Relaxed point defects in TaAuCu2Te4 (P-42m)

Each is one defect in a periodic cell, named by the atoms that it adds and removes. Nearby atoms may have rearranged, and its site needn't be the most stable one. Unless it was free, the lattice is the bulk crystal's, which may come from another functional.

One interstitial H atom (Au6Cu12HTa6Te24, charge +1), loosely relaxed in r2SCAN+rVV10:
49
Lattice="5.9494 -5.9494 6.0998 5.9494 -5.9494 -6.0998 5.9494 11.8988 0" pbc="T T T"
Cu 8.947 0.016 -6.082
Te 7.645 -4.251 -4.821
Te 10.427 4.473 -4.575
Au 6.073 -5.816 -3.09
Au 5.991 -0.01 -3.061
Au 11.971 0.006 -3.042
H 7.181 -4.678 -2.805
Te 10.323 -10.32 -1.534
Te 7.554 -7.54 -1.486
Te 4.35 -4.348 -1.483
Te 10.342 -4.341 -1.482
Te 1.584 -1.578 -1.517
Te 7.56 -1.568 -1.479
Te 13.524 -1.572 -1.455
Te 4.403 1.591 -1.513
Te 10.344 1.577 -1.51
Te 7.536 4.384 -1.494
Cu 11.863 -8.876 -0.077
Cu 3.03 -0.036 -0.059
Ta 5.959 -5.935 -0.023
Cu 8.94 -5.942 -0.018
Ta 11.918 -5.917 -0.008
Cu 5.956 -2.961 -0.022
Cu 11.916 -2.947 0.013
Ta 5.978 0.02 -0.016
Cu 8.953 0.019 -0.002
Ta 11.925 0.021 -0.004
Cu 14.901 0.036 0.018
Cu 5.961 2.992 -0.011
Cu 11.906 2.976 -0.029
Cu 8.934 5.944 -0.015
Ta 5.976 5.978 -0.003
Cu 5.994 8.944 0.028
Te 7.544 -4.357 1.45
Te 10.336 -7.513 1.466
Te 13.497 -4.352 1.485
Te 4.402 -1.564 1.474
Te 10.347 -1.545 1.492
Te 7.551 1.6 1.464
Te 13.498 1.615 1.475
Te 4.419 4.399 1.49
Te 10.342 4.375 1.45
Te 7.579 7.541 1.479
Au 5.969 -5.944 2.997
Au 5.967 0.037 3.039
Au 11.916 0.046 3.058
Te 7.554 -1.54 4.605
Te 10.334 1.621 4.647
Ta 5.982 -5.909 6.01

One interstitial H atom (Au6Cu12HTa6Te24, charge -1), loosely relaxed in r2SCAN+rVV10:
49
Lattice="5.9494 -5.9494 6.0998 5.9494 -5.9494 -6.0998 5.9494 11.8988 0" pbc="T T T"
Ta 5.944 -5.944 -6.094
Cu 8.911 0.012 -6.071
Te 7.509 -4.374 -4.603
Te 10.32 -1.566 -4.608
Te 7.501 1.564 -4.584
Te 10.318 4.368 -4.612
Au 11.898 0.012 -3.036
Au 11.881 5.95 -3.034
Au 5.957 -0.012 -2.885
Te 4.292 1.666 -1.595
Te 10.317 -10.313 -1.466
Te 7.525 -7.516 -1.464
Te 4.368 -4.353 -1.468
Te 10.335 -4.381 -1.479
Te 1.572 -1.568 -1.472
Te 7.579 -1.642 -1.501
Te 13.465 -1.577 -1.459
Te 10.302 1.58 -1.471
Te 7.525 4.38 -1.477
Cu 11.881 -8.915 0.034
Ta 5.937 -5.933 0.002
Cu 8.921 -5.937 0.015
Ta 11.893 -5.945 0.019
Cu 11.888 -2.973 0.027
Cu 5.927 -2.88 0.002
Cu 2.964 0.027 -0.002
Cu 8.828 0.01 -0.009
Ta 11.882 0.014 0.003
Cu 14.868 0.004 0.013
Cu 5.932 2.989 -0.009
Cu 11.891 2.981 0
Ta 5.94 5.952 0.001
Cu 8.923 5.955 0.001
Cu 5.944 8.926 -0.002
Ta 5.813 0.133 0.066
H 4.778 1.155 1.073
Te 10.329 -7.496 1.513
Te 7.504 -4.345 1.464
Te 4.326 -1.619 1.52
Te 10.292 -1.554 1.465
Te 7.576 1.62 1.511
Te 13.471 1.585 1.488
Te 10.319 4.377 1.488
Te 7.524 7.528 1.483
Au 5.954 -5.938 3.053
Au 6.005 -0.047 3.087
Au 11.886 -0.004 3.051
Te 10.306 1.58 4.628
Te 7.539 -1.595 4.663

One interstitial H atom (Au12Cu24HTa12Te48, atomic moments summing to 0.7 μB), loosely relaxed in r2SCAN+rVV10:
97
Lattice="-5.9494 -11.8988 -6.0998 5.9494 -11.8988 6.0998 -11.8988 5.9494 6.0998" pbc="T T T"
Au -5.822 -11.774 -3.055
H -5.042 -10.988 -1.558
Te -1.577 -16.268 -1.473
Te -1.584 -10.338 -1.486
Te -10.316 -7.522 -1.475
Te -4.397 -7.542 -1.48
Te -1.583 -4.358 -1.464
Te -4.329 -13.615 -1.441
Te -7.678 -10.285 -1.447
Ta -5.91 -11.856 -0.094
Cu -14.855 -5.952 -0.052
Cu -2.975 -17.861 -0.005
Cu -5.976 -14.893 0.009
Cu -8.945 -11.924 0.019
Cu -2.97 -11.935 -0.005
Cu -11.906 -8.92 -0.005
Cu -6.014 -8.924 -0.006
Cu -0.01 -8.925 -0.011
Cu -2.983 -5.967 -0.008
Ta -11.893 -5.934 -0.006
Cu -8.923 -5.926 0
Ta -5.952 -5.942 -0.001
Ta -0.002 -5.941 0.003
Cu -5.951 -2.977 -0.007
Cu -0.012 -2.949 0.025
Te -16.213 -4.311 1.393
Te -1.567 -19.426 1.47
Te -4.375 -16.28 1.475
Te -7.543 -13.493 1.462
Te -1.563 -13.478 1.494
Te -10.335 -10.321 1.484
Te -4.373 -10.309 1.454
Te -13.479 -7.51 1.469
Te -7.539 -7.503 1.492
Te -1.578 -7.528 1.476
Te -10.322 -4.355 1.48
Te -4.365 -4.368 1.471
Te -7.525 -1.581 1.48
Te -1.514 -1.506 1.557
Au -5.94 -17.864 3.044
Au 0.005 -17.851 3.045
Au -11.917 -11.895 3.047
Au -5.957 -11.914 2.979
Au -0.004 -5.956 3.049
Au -11.894 -5.948 3.045
Au 0.022 -11.906 3.056
Au -5.943 -5.939 3.051
Au -11.897 0.023 3.05
Au -5.953 -0.007 3.053
Te -7.502 -16.256 4.593
Te -1.575 -16.266 4.606
Te -10.306 -13.451 4.595
Te -4.373 -13.467 4.586
Te 1.599 -13.476 4.639
Te -7.512 -10.321 4.581
Te -1.568 -10.332 4.617
Te 4.369 -10.326 4.609
Te -10.321 -7.53 4.615
Te -4.372 -7.525 4.613
Te 1.578 -7.534 4.609
Te -7.525 -4.369 4.624
Te -1.59 -4.39 4.618
Te -10.328 -1.565 4.619
Te -4.388 -1.589 4.621
Te -7.529 1.582 4.614
Ta -11.874 -17.82 6.09
Cu -5.935 -14.855 6.09
Cu -11.902 -14.849 6.051
Ta -11.887 -11.892 6.095
Cu -8.909 -11.876 6.086
Ta -5.938 -11.886 6.07
Cu -2.972 -11.914 6.09
Ta 0.008 -11.9 6.105
Cu 2.995 -11.898 6.127
Cu -11.889 -8.924 6.106
Cu -5.956 -8.926 6.082
Cu 0.009 -8.933 6.1
Ta -11.896 -5.951 6.099
Cu -8.925 -5.954 6.097
Cu -2.974 -5.962 6.11
Ta 0.001 -5.959 6.094
Ta -5.946 -5.949 6.097
Cu -5.951 -2.977 6.115
Cu -8.93 0.018 6.103
Ta -5.958 0.003 6.097
Te -7.512 -13.45 7.57
Te -10.311 -10.32 7.582
Te -4.367 -10.318 7.563
Te 1.577 -10.32 7.592
Te -7.525 -7.53 7.574
Te -1.572 -7.538 7.582
Te -10.322 -4.366 7.573
Te -4.368 -4.375 7.583
Te -7.539 -1.572 7.578
Te -10.329 1.586 7.588
Au -5.951 -5.956 9.143
Te -4.382 -7.535 10.713
